Relaxed structures: amorphous Fe68Zr17B15

A learned potential made each cell by melting and quenching, and DFT then relaxed it at 0 K.

A cell of the glass, with its volume free (B14Fe66Zr17), relaxed in r2SCAN:
97
Lattice="10.7449 0 0 0 10.7449 0 0 0 10.7449" pbc="T T T"
Fe 3.867 1.18 0.075
Zr 0.524 9.135 0.136
B 2.933 9.96 0.121
Fe 1.914 2.979 0.177
Fe 1.845 5.867 0.371
B 9.149 7.809 0.454
Fe 6.357 0.621 0.689
Fe 10.477 4.279 1.007
Fe 4.124 5.776 1.269
Fe 5.769 7.474 1.433
Fe 4.613 9.661 1.412
Zr 6.672 3.12 1.468
Zr 8.176 5.827 1.555
Fe 8.681 0.066 1.678
B 2.797 2.041 1.726
Fe 0.582 1.609 1.862
Fe 4.165 3.528 1.863
Fe 2.615 8.413 1.913
Fe 2.413 0.04 1.958
Fe 4.754 1.236 2.44
Zr 0.166 6.94 2.423
Fe 8.597 8.379 2.443
B 2.669 6.481 2.468
Fe 9.227 2.625 2.579
Fe 6.55 9.562 2.637
Zr 1.791 4.24 2.726
Fe 5.837 5.383 2.795
Fe -0.001 9.719 2.768
B 6.77 7.346 3.231
Fe 4.592 7.742 3.405
B 1.127 0.55 3.619
Fe 9.895 4.587 3.629
Fe 2.839 1.665 3.758
B 8.614 9.904 3.792
Fe 9.859 0.744 3.937
Zr 7.018 1.091 4.042
Fe 7.573 4.112 3.969
Fe 5.133 3.404 4.073
Fe 3.74 5.438 4.103
Fe 4.449 10.192 4.115
Fe 8.522 6.577 4.184
Fe 2.069 9.569 4.197
Fe 0.676 2.546 4.284
Fe 2.164 7.184 4.319
Fe 10.29 8.387 4.743
Zr 6.755 8.826 5.24
Fe 2.719 3.563 5.323
Zr 5.968 5.927 5.493
Fe 4.44 1.721 5.602
Zr 9.251 2.577 5.585
Fe 4.023 8.054 5.722
Fe 1.212 0.633 5.832
Zr 0.344 5.692 5.865
Fe 6.636 3.074 6.061
Fe 8.408 5.066 6.152
Fe 2.957 6.088 6.429
Fe 8.659 7.485 6.399
Fe 1.622 8.46 6.352
Zr 9.322 10.251 6.358
Fe 3.494 10.272 6.474
Fe 5.978 0.346 6.645
Fe 0.835 2.956 6.618
Fe 4.452 4.054 6.833
B 10.51 7.989 7.093
B 2.324 4.281 7.219
B 5.489 2.4 7.717
B 3.192 7.827 7.721
Fe 7.805 1.474 7.787
Fe 10.551 1.471 8.047
Zr 2.816 1.838 7.974
Fe 9.011 3.541 7.966
Fe 4.897 6.432 7.975
Fe 5.131 8.932 8.031
Fe 7.411 9.636 7.961
Fe 6.645 4.506 8.05
Fe 0.655 9.867 8.1
Fe 9.461 6.019 8.172
Fe 7.161 7.111 8.162
Fe 1.159 7.349 8.558
Fe 2.79 5.625 8.745
Fe 2.908 9.838 8.777
Fe 5.466 0.66 8.947
Fe 9.405 8.295 8.862
Zr 0.588 4.256 9.01
Fe 9.341 10.573 9.283
Fe 6.816 2.635 9.61
B 7.453 0.54 9.653
Zr 4.428 3.815 9.753
Fe 8.363 4.615 9.939
B 8.351 6.798 9.985
Fe 1.377 0.729 10.067
B 4.591 9.986 10.105
Fe 6.191 5.935 10.171
Zr 3.763 7.681 10.204
Fe 10.375 6.37 10.42
Zr 9.394 2.082 10.497
Zr 7.022 8.906 10.483

A cell of the glass, with its volume free (B16Fe70Zr17), relaxed in r2SCAN:
103
Lattice="10.9067 0 0 0 10.9067 0 0 0 10.9067" pbc="T T T"
Fe 0.914 6.879 0.228
B 0.781 4.81 0.445
Zr 5.722 1.47 0.454
Fe 4.824 7.471 0.57
B 7.888 4.586 0.839
Fe 8.623 9.38 0.79
Fe 5.833 4.515 1.086
Fe 9.743 5.594 1.211
Fe 1.43 3.01 1.279
B 3.975 10.696 1.303
Zr 3.192 5.469 1.374
Zr 2.358 8.755 1.454
Fe 5.705 9.498 1.492
Zr 10.522 0.146 1.608
Fe 7.881 2.686 1.706
Zr 7.427 7.147 1.772
Fe 3.827 2.813 1.933
Fe 10.395 7.983 1.973
Fe 0.806 5.744 2.578
Zr 7.642 0.25 2.672
Fe 7.756 4.689 2.832
B 4.111 9.787 2.847
Zr 2.127 0.649 2.925
Fe 4.996 0.704 2.971
Fe 4.667 7.702 2.988
Fe 5.962 2.928 3.223
Zr 10.284 3.159 3.186
Fe 5.393 5.452 3.233
B 0.609 9.414 3.363
Fe 2.038 3.657 3.474
Fe 9.475 6.106 3.799
B 3.959 4.211 3.898
Fe 2.849 6.06 4.035
Fe 2.64 8.569 4.107
Fe 6.198 9.379 4.15
Zr 9.098 8.941 4.288
Fe 10.263 0.544 4.417
Fe 8.243 2.105 4.425
Fe 3.828 2.239 4.425
Fe 6.888 6.923 4.411
Fe 0.508 7.426 4.382
Fe 6.196 1.145 5.006
Fe 0.638 4.852 5.001
Zr 3.848 10.65 5.227
Fe 1.294 1.763 5.289
Zr 7.414 4.387 5.321
Fe 1.113 9.834 5.358
Fe 4.695 7.759 5.482
Fe 4.786 5.335 5.646
Fe 2.75 3.899 5.845
B 9.114 1.364 6.101
Fe 8.651 6.687 6.123
Fe 10.366 2.953 6.31
Fe 7.132 8.444 6.315
Fe 7.819 10.741 6.361
B 2.978 1.811 6.49
Fe 4.976 2.824 6.481
B 6.405 6.469 6.454
Zr 2.218 6.837 6.561
Fe 10.464 8.419 6.65
Fe 10.651 0.123 6.827
B 2.049 0.178 6.758
Fe 10.642 5.974 6.843
Fe 7.368 2.252 7.043
Fe 5.499 9.877 6.989
B 5.805 0.923 7.102
Fe 3.165 9.171 7.37
Fe 1.136 4.331 7.641
Fe 3.829 0.593 7.947
Fe 1.303 1.683 7.876
Fe 6.176 4.762 7.874
Fe 3.889 5.191 7.893
Fe 5.038 7.445 7.88
Zr 8.829 4.359 8.058
Fe 9.258 1.479 8.207
Fe 3.208 3.009 8.29
B 9.501 6.891 8.341
Fe 7.46 7.029 8.25
B 6.662 8.954 8.312
Fe 1.273 10.004 8.465
B 10.722 2.9 8.569
Zr 9.129 9.547 8.746
Fe 6.884 0.188 8.82
Fe 5.446 2.186 8.807
Fe 0.574 7.631 8.755
B 7.643 2.108 9.227
Fe 10.679 5.45 9.546
Fe 2.317 5.458 9.643
Fe 2.913 7.712 9.58
Fe 0.021 0.899 9.735
Zr 4.667 9.74 9.826
Fe 1.382 3.333 9.866
Fe 5.341 5.907 9.868
Fe 6.859 3.717 10.065
Fe 8.016 5.759 10.141
Fe 6.878 8.223 10.252
Fe 4.143 3.679 10.386
Fe 9.481 7.504 10.486
Zr 2.554 0.983 10.554
Fe 0.354 9.29 10.59
Fe 8.513 0.717 10.678
Zr 9.705 3.146 10.777
B 6.942 10.26 10.886

A cell of the glass, with its volume free (B14Fe66Zr17), relaxed in r2SCAN:
97
Lattice="10.7415 0 0 0 10.7415 0 0 0 10.7415" pbc="T T T"
B 5.021 3.117 0.057
Zr 1.805 8.749 0.079
Fe 10.656 5.001 0.268
Fe 6.082 5.081 0.368
Fe 5.33 0.965 0.501
Fe 3.97 6.869 0.513
Zr 7.858 9.168 0.671
Fe 4.72 9.286 0.662
Fe 8.222 6.397 0.757
B 9.221 0.505 0.96
Fe 3.735 4.542 1.03
Fe 2.688 0.304 1.12
Fe 0.353 0.308 1.314
Fe 1.145 2.813 1.272
Fe 8.681 3.872 1.284
Fe 7.595 1.139 1.775
Fe 10.355 8.081 1.818
Fe 3.683 2.359 1.9
Fe 5.938 7.311 1.919
Zr 1.73 6.139 2.09
Fe 3.024 8.866 2.408
B 1.085 9.616 2.418
Fe 9.785 1.944 2.548
Zr 6.078 2.985 2.458
Fe 9.715 5.826 2.53
Fe 4.379 0.283 2.743
Fe 7.25 5.353 2.664
Fe 6.408 9.916 2.665
Fe 4.701 5.373 3.166
Fe 2.714 3.919 3.332
Fe 7.777 7.904 3.406
Zr 1.715 1.117 3.544
Fe 0.321 3.845 3.585
Zr 9.438 10.154 3.556
Fe 8.671 3.631 3.78
B 9.851 7.566 3.814
B 5.765 0.706 4.134
Zr 4.721 8.135 4.114
B 6.419 6.377 4.171
Fe 4.375 2.31 4.414
Fe 7.626 1.51 4.492
Fe 2.604 6.044 4.697
Fe 8.532 5.983 4.709
Zr 1.342 8.777 4.659
Fe 0.241 6.046 4.78
Fe 6.804 9.771 4.986
Fe 3.888 10.497 5.027
B 3.911 4.287 5.059
Fe 10.14 1.74 5.182
Fe 2.028 3.042 5.412
Zr 6.51 4.148 5.438
Fe 4.8 6.052 5.678
Fe 6.873 7.299 5.941
B 10.512 10.422 5.905
B 3.449 1.522 6.055
Fe 8.506 0.179 6.224
Fe 1.527 0.754 6.175
Fe 5.662 0.988 6.268
Zr 9.88 4.048 6.346
Zr 9.489 8.054 6.256
B 1.143 6.98 6.353
Fe 3.2 7.75 6.439
Fe 5.253 8.839 6.756
Fe 4.489 3.184 6.921
B 7.364 9.255 6.866
B 0.871 2.584 7.079
Zr 2.31 4.9 7.13
Fe 3.725 10.61 7.355
Fe 7.995 5.637 7.513
Zr 7.705 2.201 7.745
Fe 10.58 5.878 7.875
Zr 1.139 9.65 7.906
Fe 10.343 1.191 7.958
Fe 2.578 1.971 8.036
Zr 5.024 6.355 8.253
Fe 1.767 7.341 8.266
Fe 7.448 7.829 8.337
Fe 8.863 9.877 8.3
Fe 6.237 4.124 8.841
Fe 5.083 1.958 8.932
Zr 6.088 10.134 8.895
Fe 3.79 8.545 8.959
Fe 0.721 3.539 9.071
Fe 3.779 4.218 9.331
B 7.306 5.993 9.482
Fe 8.77 4.503 9.572
Fe 3.488 0.064 9.675
Zr 9.865 7.406 9.658
Fe 8.075 0.761 9.938
Fe 1.168 0.979 9.916
Fe 2.06 5.945 9.917
Fe 10.154 10.151 10.165
Fe 6.117 7.521 10.306
Fe 3.043 2.35 10.407
Fe 9.843 2.213 10.581
Fe 7.079 2.716 10.594
B 1.954 4.164 10.725

A cell of the glass, with its volume free (B16Fe70Zr17), relaxed in r2SCAN:
103
Lattice="10.9159 0 0 0 10.9159 0 0 0 10.9159" pbc="T T T"
Fe 4.246 3.199 0.027
Fe 9.146 3.053 0.276
Fe 10.873 10.019 0.298
Fe 6.261 8.948 0.591
Fe 3.767 5.925 0.7
B 7.824 10.516 0.717
Zr 1.154 2.353 0.767
Fe 7.367 1.625 1.038
B 10.14 5.732 0.971
Fe 6.326 6.513 0.954
Zr 8.917 8.031 0.99
Fe 7.024 3.927 1.109
Zr 1.697 8.058 1.208
B 5.18 4.569 1.321
Fe 1.267 5.282 1.347
Fe 3.462 1.334 1.362
Fe 4.128 10.124 1.905
Fe 1.446 0.012 2.104
Fe 3.256 3.884 2.093
Fe 4.503 7.843 2.097
Fe 10.289 3.794 2.194
Zr 9.541 0.762 2.28
Fe 6.744 10.405 2.42
B 8.078 2.884 2.726
Zr 5.466 2.446 2.799
Zr 8.276 5.455 2.774
Fe 10.689 9.23 2.827
Fe 10.839 6.429 2.921
Fe 6.858 7.922 2.904
Fe 5.428 5.574 3.118
B 8.465 9.484 3.142
B 0.571 2.047 3.185
Fe 2.778 1.649 3.623
Fe 1.292 3.96 3.611
Zr 2.849 6.241 3.554
Zr 2.605 9.468 4.038
Fe 9.134 7.779 4.105
Fe 7.354 1.134 4.236
Fe 5.079 10.655 4.178
Fe 0.63 0.356 4.348
Fe 4.999 8.051 4.509
Zr 9.563 2.77 4.736
Fe 3.681 3.763 4.693
B 0.132 9.324 4.764
B 1.094 2.259 4.857
Fe 6.752 3.968 4.859
Fe 7.085 6.534 4.941
Fe 0.752 7.487 4.931
Fe 9.363 10.418 4.873
Fe 7.28 9.154 5.005
Fe 5.08 1.862 5.431
Fe 5.01 5.742 5.512
Fe 1.237 5.384 5.583
Zr 9.616 5.692 6
Fe 3.105 7.527 5.992
B 5.204 3.792 6.303
Fe 9.876 8.43 6.337
Fe 6.252 10.843 6.369
Fe 8.423 0.907 6.515
Fe 10.842 1.2 6.501
B 7.967 7.56 6.453
Fe 4.13 9.813 6.483
Zr 2.743 1.456 6.586
Fe 0.9 3.345 6.603
Zr 1.357 9.616 6.832
Fe 5.805 7.828 6.891
Fe 6.814 2.535 6.985
B 9.898 10.35 7.082
Zr 3.186 5.081 7.265
Fe 7.945 9.44 7.43
Fe 0.937 7.202 7.56
Zr 6.986 5.246 7.673
Fe 4.907 0.888 8.041
Fe 0.45 5.052 8.081
Fe 3.353 8.266 8.218
Zr 9.414 2.933 8.3
Fe 8.903 7.266 8.345
B 9.19 0.244 8.401
Fe 4.867 3.323 8.483
Fe 7.191 0.758 8.623
B 9.417 5.357 8.629
B 3.128 10.513 8.553
Fe 5.57 9.45 8.692
Fe 10.176 9.197 8.877
Zr 0.718 0.723 8.99
Fe 2.023 3.47 9.028
Fe 4.696 6.556 8.985
Fe 1.493 8.817 9.526
Fe 3.226 1.534 9.581
Fe 6.855 7.431 9.628
Fe 6.958 2.874 9.71
B 3.717 4.79 9.701
Fe 2.166 6.325 9.72
Fe 7.948 9.64 9.82
Fe 10.712 6.845 10.002
Fe 5.831 4.936 10.189
Fe 9.086 0.774 10.394
Fe 0.058 4.454 10.355
Fe 8.4 5.386 10.454
Fe 4.083 8.325 10.573
Zr 5.442 0.403 10.724
Fe 2.56 10.503 10.841
B 2.425 4.405 10.858
